Monoclinic CdAl4Se7 from first principles

This crystal was derived from CdGa4O7 (C2/c; itself a constructed crystal) by replacing O by Se, then replacing Ga by Al.

Method
The geometry is from r2SCAN (VASP, 450 eV cutoff) under symmetry constraints. Single-point runs followed with G0W0@r2SCAN (VASP). Values from PBEsol (GPAW) follow a separate relaxation.

Computing times, on virtual CPUs of a shared Intel Xeon server
Method | k-points | One run
r2SCAN (VASP) | 2×2×3 | not given
r2SCAN (GPAW) | 2×2×3 | 7.5 min on 6 CPUs
PBEsol (GPAW) | 2×2×3 | 5.2 min on 2 CPUs
rMS-RPBEl (VASP) | 2×2×3 | not given
r2SCANh (VASP) | 1×1×2 | not given
HSE06 (VASP) | 1×1×2 | not given
G0W0@r2SCAN (VASP) | 1×1×2 | not given
evGW0@r2SCAN (VASP) | 1×1×2 | not given
One run is the wall time to compute the 24-atom cell from scratch, at fixed geometry with those k-points, plus any analysis of its bands, orbitals and charges, which differs between methods.

The G0W0@r2SCAN gap is rough, as its basis and k-mesh aren't fully converged.

Structure
The crystal is monoclinic, C2/c (No. 15), with a = 16.474 Å, b = 11.272 Å, c = 6.987 Å, β = 102.3°. Its sites are Se 4e (0, 0.4604, 1/4), 8f (0.1168, 0.0895, 0.130), 8f (0.1149, 0.2470, 0.612), 8f (0.1921, 0.4115, 0.101); Al 8f (0.3738, 0.0643, 0.240), 8f (0.3435, 0.4168, 0.178); Cd 4e (0, 0.2210, 1/4).

Properties
Property | Method and value
Band gap (eV) | r2SCAN gives 1.39, G0W0@r2SCAN gives 2.16, PBEsol gives 0.88
Formation energy (eV/atom) | r2SCAN gives −0.919, PBEsol gives −0.707
Volume per atom (Å³) | r2SCAN gives 26.41, PBEsol gives 25.98
Harmonic-mean electron mass (m_e) | r2SCAN gives 0.198

In r2SCAN the gap is direct; the valence edge is mainly Se p; the conduction edge is mainly Se s, Cd s and Al s. The self-consistent evGW0@r2SCAN in the program VASP gives a band gap of 2.30 eV.

Stability
At 0 K, the machine-learned potential SevenNet-0+D3(BJ) finds it unstable, with imaginary vibration at the zone centre (down to 35i cm⁻¹).